Relaxed surfaces of LaTa3MoW2S12 (P-1)

Miller indices refer to the conventional cell with roughly a = 9.8 Å, b = 14.8 Å, c = 6.5 Å, alpha = 83.7°, beta = 120.0°, gamma = 102.7°. A slab's termination, or an adsorbate's site, needn't be the most stable one. Unless it was free, the lattice is the bulk crystal's, which may come from another functional.

A (010) slab (4 La, 4 Mo, 48 S, 12 Ta and 8 W atoms), relaxed in r2SCAN+rVV10:
76
Lattice="8.604 0 0 -2.4796 12.7859 0 0 0 30.251" pbc="T T F"
La 8.572 0.017 8.14
S 1.893 0.342 9.922
S 7.279 1.483 9.932
S 4.3 2.471 9.92
S 1.203 3.583 9.918
S 6.744 4.603 9.891
S 3.663 5.704 9.913
S 0.611 6.717 9.902
S 6.101 7.798 9.91
S 3.073 8.843 9.91
S -0.03 9.937 9.902
S 5.487 10.927 9.884
S 2.412 12.078 9.9
W 5.492 1.023 11.486
Ta 2.44 2.171 11.478
Mo 7.965 3.206 11.473
Ta 4.898 4.29 11.477
W 1.854 5.328 11.464
Ta 7.322 6.384 11.461
W 4.296 7.436 11.482
Ta 1.208 8.514 11.453
Mo 6.729 9.568 11.457
Ta 3.627 10.666 11.48
W 0.61 11.688 11.459
Ta 6.065 12.774 11.482
S 1.83 0.295 13.009
S 7.329 1.428 13.023
S 4.34 2.471 13.049
S 1.175 3.606 13.025
S 3.658 5.699 13.049
S 0.596 6.69 13.022
S 6.113 7.817 13.031
S 3.098 8.856 13.043
S -0.067 9.967 13.004
S 5.501 10.984 13.035
S 6.751 4.6 13.052
S 2.398 12.074 13.053
La 2.429 2.103 15.126
La 1.189 8.496 15.126
S 3.682 0.599 17.226
S 0.518 1.734 17.202
S 6.132 2.778 17.228
S 3.027 3.911 17.242
S -0.02 4.918 17.198
S 5.481 6.008 17.216
S 2.445 7.024 17.247
S -0.721 8.135 17.208
S 4.868 9.174 17.22
S 1.782 10.301 17.229
S -1.28 11.292 17.202
S 4.23 12.391 17.199
Mo 5.496 0.999 18.778
Ta 2.418 2.034 18.773
W 7.969 3.183 18.765
Ta 4.916 4.217 18.769
W 1.768 5.303 18.792
Ta 7.354 6.325 18.771
Mo 4.252 7.423 18.794
Ta 1.169 8.477 18.798
W 6.686 9.555 18.769
Ta 3.659 10.608 18.79
W 0.524 11.663 18.787
Ta 6.083 12.702 18.774
S 3.654 0.622 20.333
S 0.557 1.735 20.331
S 6.182 2.722 20.319
S 2.964 3.864 20.329
S 2.408 7.054 20.349
S -0.695 8.148 20.341
S 4.88 9.193 20.341
S 1.766 10.274 20.349
S -1.286 11.288 20.338
S -0.035 4.913 20.351
S 5.494 6.065 20.367
S 4.237 12.388 20.36
La 4.89 4.188 22.111

A (010) slab (4 La, 4 Mo, 48 S, 12 Ta and 8 W atoms), relaxed in r2SCAN+rVV10:
76
Lattice="8.604 0 0 -2.4796 12.7859 0 0 0 30.251" pbc="T T F"
La 2.462 2.095 8.135
S 3.693 0.576 9.926
S 0.498 1.737 9.879
S 6.109 2.795 9.906
S 3.006 3.944 9.926
S -0.045 4.935 9.888
S 5.451 6.018 9.901
S 2.393 7.054 9.91
S -0.702 8.147 9.887
S 4.858 9.161 9.935
S 1.756 10.257 9.919
S -1.281 11.28 9.902
S 4.227 12.383 9.902
W 7.948 3.186 11.449
Mo 5.488 1.027 11.465
Ta 2.404 2.051 11.481
Ta 4.901 4.227 11.471
W 1.752 5.319 11.475
Ta 7.326 6.351 11.455
Mo 4.204 7.394 11.481
Ta 1.152 8.445 11.471
W 6.701 9.547 11.467
Ta 3.629 10.599 11.469
W 0.516 11.665 11.482
Ta 6.1 12.698 11.465
S 3.648 0.639 13.028
S 0.544 1.749 13.021
S 6.156 2.765 13.006
S 2.965 3.876 13.016
S -0.055 4.919 13.028
S 5.475 6.039 13.046
S -0.706 8.137 13.044
S 4.89 9.143 13.018
S 1.718 10.258 13.036
S -1.292 11.29 13.041
S 4.237 12.432 13.033
S 2.382 7.038 13.053
La 4.857 4.206 15.126
La 3.617 10.598 15.126
S 1.816 0.274 17.207
S 7.333 1.373 17.198
S 4.24 2.372 17.205
S 1.166 3.492 17.223
S 6.749 4.535 17.235
S 3.558 5.646 17.245
S 0.566 6.662 17.23
S 6.066 7.772 17.223
S 2.997 8.765 17.218
S -0.078 9.907 17.21
S 5.517 10.939 17.215
S 2.345 12.054 17.233
Mo 5.51 1.017 18.77
Ta 2.389 2.06 18.796
W 7.962 3.092 18.776
Ta 4.813 4.184 18.781
W 1.766 5.225 18.802
Ta 7.31 6.36 18.77
Mo 4.226 7.384 18.786
Ta 1.135 8.499 18.786
W 6.719 9.531 18.769
Ta 3.606 10.598 18.782
W 0.534 11.65 18.784
Ta 6.083 12.752 18.78
S 7.321 1.357 20.341
S 6.708 4.467 20.325
S 3.606 5.616 20.345
S 6.021 7.835 20.325
S 3.008 8.814 20.349
S -0.089 9.917 20.349
S 5.478 10.94 20.332
S 2.376 12.036 20.316
S 1.812 0.264 20.364
S 4.263 2.393 20.35
S 1.155 3.476 20.364
S 0.612 6.674 20.372
La 7.253 6.316 22.116

A (010) slab (8 La, 8 Mo, 96 S, 24 Ta and 16 W atoms), relaxed in r2SCAN+rVV10 with the first 78 atoms held:
152
Lattice="8.604 0 0 -2.4796 12.7859 0 0 0 44.8621" pbc="T T F"
La 4.857 4.206 15.126
La 3.617 10.598 15.126
S 1.805 0.272 17.22
S 7.312 1.376 17.211
S 4.228 2.371 17.205
S 1.154 3.505 17.21
S 6.745 4.541 17.228
S 3.563 5.652 17.234
S 0.565 6.665 17.22
S 6.072 7.768 17.211
S 2.989 8.764 17.205
S -0.085 9.897 17.21
S 5.505 10.934 17.228
S 2.323 12.045 17.234
Mo 5.473 1.002 18.774
Ta 2.375 2.093 18.787
W 7.96 3.116 18.768
Ta 4.812 4.193 18.779
W 1.767 5.235 18.791
Ta 7.31 6.361 18.774
Mo 4.234 7.395 18.774
Ta 1.135 8.486 18.787
W 6.72 9.509 18.768
Ta 3.573 10.586 18.779
W 0.527 11.628 18.791
Ta 6.07 12.754 18.774
S 7.275 1.404 20.325
S 4.244 2.406 20.349
S 6.698 4.501 20.317
S 3.6 5.628 20.332
S 6.035 7.797 20.325
S 3.005 8.799 20.349
S 5.459 10.894 20.317
S 2.36 12.021 20.332
S 1.838 0.277 20.356
S 1.146 3.501 20.36
S 0.598 6.67 20.356
S -0.093 9.894 20.36
La 7.286 6.308 22.431
La 6.046 12.701 22.431
S 3.607 0.596 24.53
S 0.509 1.723 24.545
S 6.061 2.723 24.502
S 2.963 3.817 24.513
S -0.068 4.82 24.537
S 5.369 5.946 24.506
S 2.367 6.989 24.53
S -0.731 8.116 24.545
S 4.821 9.116 24.502
S 1.723 10.21 24.513
S -1.308 11.212 24.537
S 4.13 12.339 24.506
W 5.44 0.989 26.071
Ta 2.395 2.031 26.083
W 7.852 3.107 26.094
Ta 4.832 4.131 26.075
Mo 1.734 5.222 26.088
Ta 7.261 6.255 26.088
W 4.2 7.382 26.071
Ta 1.155 8.424 26.083
W 6.612 9.5 26.094
Ta 3.593 10.524 26.075
Mo 0.494 11.615 26.088
Ta 6.022 12.648 26.088
S 3.644 0.571 27.628
S 0.463 1.682 27.634
S 5.402 5.952 27.642
S 2.404 6.964 27.628
S -0.777 8.075 27.634
S 4.163 12.345 27.642
S 6.053 2.719 27.652
S 2.979 3.853 27.657
S -0.105 4.848 27.651
S 4.813 9.112 27.652
S 1.739 10.245 27.657
S -1.345 11.241 27.651
La 2.35 2.018 29.737
La 1.11 8.411 29.737
La 2.462 2.095 8.135
S 3.693 0.576 9.926
S 0.498 1.737 9.879
S 6.109 2.795 9.906
S 3.006 3.944 9.926
S -0.045 4.935 9.888
S 5.451 6.018 9.901
S 2.393 7.054 9.91
S -0.702 8.147 9.887
S 4.858 9.161 9.935
S 1.756 10.257 9.919
S -1.281 11.28 9.902
S 4.227 12.383 9.902
W 7.948 3.186 11.449
Mo 5.488 1.027 11.465
Ta 2.404 2.051 11.481
Ta 4.901 4.227 11.471
W 1.752 5.319 11.475
Ta 7.326 6.351 11.455
Mo 4.204 7.394 11.481
Ta 1.152 8.445 11.471
W 6.701 9.547 11.467
Ta 3.629 10.599 11.469
W 0.516 11.665 11.482
Ta 6.1 12.698 11.465
S 3.648 0.639 13.028
S 0.544 1.749 13.021
S 6.156 2.765 13.006
S 2.965 3.876 13.016
S -0.055 4.919 13.028
S 5.475 6.039 13.046
S -0.706 8.137 13.044
S 4.89 9.143 13.018
S 1.718 10.258 13.036
S -1.292 11.29 13.041
S 4.237 12.432 13.033
S 2.382 7.038 13.053
S 1.733 0.185 31.816
S 7.263 1.305 31.834
S 4.242 2.348 31.846
S 6.663 4.475 31.841
S 3.559 5.585 31.834
S 0.49 6.578 31.829
S 6.019 7.719 31.821
S 3.009 8.751 31.826
S -0.162 9.866 31.844
S 5.433 10.872 31.818
S 2.346 11.971 31.809
S 1.051 3.458 31.856
W 5.455 0.904 33.387
Ta 2.306 1.997 33.392
W 7.863 3.038 33.413
Ta 4.803 4.172 33.381
Mo 1.719 5.196 33.397
Ta 7.232 6.311 33.397
W 4.212 7.344 33.38
Ta 1.099 8.411 33.393
W 6.631 9.463 33.395
Ta 3.576 10.565 33.391
Mo 0.523 11.615 33.381
Ta 6.006 12.658 33.407
S 4.201 2.28 34.936
S 3.514 5.648 34.936
S 2.971 8.752 34.943
S -0.131 9.848 34.927
S 1.756 0.206 34.961
S 7.252 1.289 34.975
S 1.098 3.428 34.956
S 6.709 4.486 34.983
S 0.501 6.626 34.96
S 6.008 7.73 34.96
S 5.43 10.862 34.975
S 2.334 11.956 34.952
La 4.745 4.128 36.727

A (010) slab (8 La, 8 Mo, 96 S, 24 Ta and 16 W atoms), relaxed in r2SCAN+rVV10 with the first 78 atoms held:
152
Lattice="8.604 0 0 -2.4796 12.7859 0 0 0 44.8621" pbc="T T F"
La 2.429 2.103 15.126
La 1.189 8.496 15.126
S 3.679 0.614 17.232
S 0.512 1.741 17.2
S 6.114 2.783 17.225
S 3.016 3.91 17.24
S -0.036 4.91 17.197
S 5.47 6.005 17.207
S 2.439 7.007 17.232
S -0.727 8.134 17.2
S 4.875 9.176 17.225
S 1.776 10.303 17.24
S -1.276 11.303 17.197
S 4.23 12.398 17.207
Mo 5.481 1.016 18.782
Ta 2.404 2.05 18.783
W 7.947 3.176 18.765
Ta 4.902 4.218 18.778
W 1.755 5.295 18.789
Ta 7.339 6.318 18.77
Mo 4.241 7.409 18.782
Ta 1.165 8.443 18.783
W 6.707 9.569 18.765
Ta 3.662 10.611 18.778
W 0.515 11.688 18.789
Ta 6.1 12.711 18.77
S 3.642 0.643 20.346
S 0.545 1.746 20.336
S 6.151 2.759 20.323
S 2.97 3.87 20.328
S -0.044 4.906 20.347
S 2.402 7.036 20.346
S -0.694 8.139 20.336
S 4.911 9.152 20.323
S 1.73 10.262 20.328
S -1.284 11.299 20.347
S 5.486 6.04 20.352
S 4.246 12.433 20.352
La 4.857 4.206 22.431
La 3.617 10.598 22.431
S 1.805 0.272 24.526
S 7.312 1.376 24.516
S 4.228 2.371 24.511
S 1.154 3.505 24.515
S 6.745 4.541 24.534
S 3.563 5.652 24.54
S 0.565 6.665 24.526
S 6.072 7.768 24.516
S 2.989 8.764 24.511
S -0.085 9.897 24.515
S 5.505 10.934 24.534
S 2.323 12.045 24.54
Mo 5.473 1.002 26.08
Ta 2.375 2.093 26.092
W 7.96 3.116 26.073
Ta 4.812 4.193 26.085
W 1.767 5.235 26.097
Ta 7.31 6.361 26.079
Mo 4.234 7.395 26.08
Ta 1.135 8.486 26.092
W 6.72 9.509 26.073
Ta 3.573 10.586 26.085
W 0.527 11.628 26.097
Ta 6.07 12.754 26.079
S 7.275 1.404 27.631
S 6.698 4.501 27.622
S 3.6 5.628 27.637
S 6.035 7.797 27.631
S 5.459 10.894 27.622
S 2.36 12.021 27.637
S 1.838 0.277 27.662
S 4.244 2.406 27.655
S 1.146 3.501 27.665
S 0.598 6.67 27.662
S 3.005 8.799 27.655
S -0.093 9.894 27.665
La 7.286 6.308 29.737
La 6.046 12.701 29.737
La 8.572 0.017 8.14
S 1.893 0.342 9.922
S 7.279 1.483 9.932
S 4.3 2.471 9.92
S 1.203 3.583 9.918
S 6.744 4.603 9.891
S 3.663 5.704 9.913
S 0.611 6.717 9.902
S 6.101 7.798 9.91
S 3.073 8.843 9.91
S -0.03 9.937 9.902
S 5.487 10.927 9.884
S 2.412 12.078 9.9
W 5.492 1.023 11.486
Ta 2.44 2.171 11.478
Mo 7.965 3.206 11.473
Ta 4.898 4.29 11.477
W 1.854 5.328 11.464
Ta 7.322 6.384 11.461
W 4.296 7.436 11.482
Ta 1.208 8.514 11.453
Mo 6.729 9.568 11.457
Ta 3.627 10.666 11.48
W 0.61 11.688 11.459
Ta 6.065 12.774 11.482
S 1.83 0.295 13.009
S 7.329 1.428 13.023
S 4.34 2.471 13.049
S 1.175 3.606 13.025
S 3.658 5.699 13.049
S 0.596 6.69 13.022
S 6.113 7.817 13.031
S 3.098 8.856 13.043
S -0.067 9.967 13.004
S 5.501 10.984 13.035
S 6.751 4.6 13.052
S 2.398 12.074 13.053
S 3.625 0.59 31.839
S 6.077 2.73 31.809
S 2.974 3.82 31.827
S 5.376 5.948 31.819
S 2.361 6.987 31.831
S -0.725 8.114 31.84
S 4.817 9.105 31.813
S 1.723 10.204 31.81
S -1.305 11.198 31.837
S 4.135 12.333 31.813
S 0.52 1.724 31.853
S -0.063 4.837 31.858
W 5.462 0.995 33.376
Ta 2.409 2.03 33.38
W 7.865 3.116 33.403
Ta 4.847 4.138 33.382
Mo 1.745 5.236 33.405
Ta 7.266 6.29 33.409
W 4.178 7.368 33.38
Ta 1.152 8.42 33.401
W 6.62 9.476 33.398
Ta 3.576 10.514 33.385
Mo 0.51 11.598 33.389
Ta 6.035 12.633 33.384
S 3.675 0.535 34.93
S 0.457 1.677 34.94
S 4.811 9.1 34.949
S -1.333 11.221 34.944
S 4.174 12.333 34.943
S 6.062 2.726 34.962
S 2.987 3.877 34.978
S -0.099 4.867 34.96
S 5.402 5.961 34.952
S 2.373 7.006 34.952
S -0.741 8.086 34.96
S 1.73 10.201 34.971
La 2.382 2.001 36.722
